Relaxed structures from a DFT study of Ruddlesden-Popper Ba3Hf2O7; (001) film at +2% biaxial strain

They can include metastable forms, forms that only their symmetry keeps from distorting, and reference structures, such as a clean host or a free molecule. Many lattices were held, and may come from another functional. Learned potentials proposed many of the starting structures, and made any amorphous part.

A crystal, started in the Ruddlesden–Popper n = 2 structure (Ba3Hf2O7), relaxed in PBEsol while clamped as a (001) film:
{"group": "I4/mmm", "cell": {"a": 4.239, "c": 21.369}, "sites": [["Ba", "2b", 0, 0, 0.5], ["Ba", "4e", 0, 0, 0.3148], ["Hf", "4e", 0, 0, 0.0976], ["O", "2a", 0, 0, 0], ["O", "4e", 0, 0, 0.1938], ["O", "8g", 0, 0.5, 0.0963]]}

A crystal, started in the Ruddlesden–Popper n = 2 structure (Ba3Hf2O7), relaxed in PBEsol while clamped as a (001) film:
{"group": "Cmcm", "cell": {"a": 21.36, "b": 5.996, "c": 5.996}, "sites": [["Ba", "4c", 0, 0.2494, 0.25], ["Ba", "8g", 0.1853, 0.2557, 0.25], ["Hf", "8g", 0.0975, 0.2496, 0.75], ["O", "4c", 0, 0.2355, 0.75], ["O", "8e", 0.0936, 0.5, 0], ["O", "8e", 0.099, 0, 0], ["O", "8g", 0.1937, 0.2676, 0.75]]}

A crystal, started in the Ruddlesden–Popper n = 2 structure (Ba3Hf2O7), relaxed in r2SCAN+rVV10 while clamped as a (001) film:
{"group": "I4/mmm", "cell": {"a": 4.244, "c": 21.48}, "sites": [["Ba", "2b", 0, 0, 0.5], ["Ba", "4e", 0, 0, 0.3146], ["Hf", "4e", 0, 0, 0.0971], ["O", "2a", 0, 0, 0], ["O", "4e", 0, 0, 0.193], ["O", "8g", 0, 0.5, 0.096]]}

A crystal, started in the Ruddlesden–Popper n = 2 structure (Ba3Hf2O7), relaxed in LDA while clamped as a (001) film:
{"group": "Cmcm", "cell": {"a": 21.179, "b": 5.948, "c": 5.948}, "sites": [["Ba", "4c", 0, 0.2491, 0.25], ["Ba", "8g", 0.1853, 0.2562, 0.25], ["Hf", "8g", 0.0976, 0.2496, 0.75], ["O", "4c", 0, 0.2323, 0.75], ["O", "8e", 0.093, 0.5, 0], ["O", "8e", 0.0994, 0, 0], ["O", "8g", 0.194, 0.2708, 0.75]]}
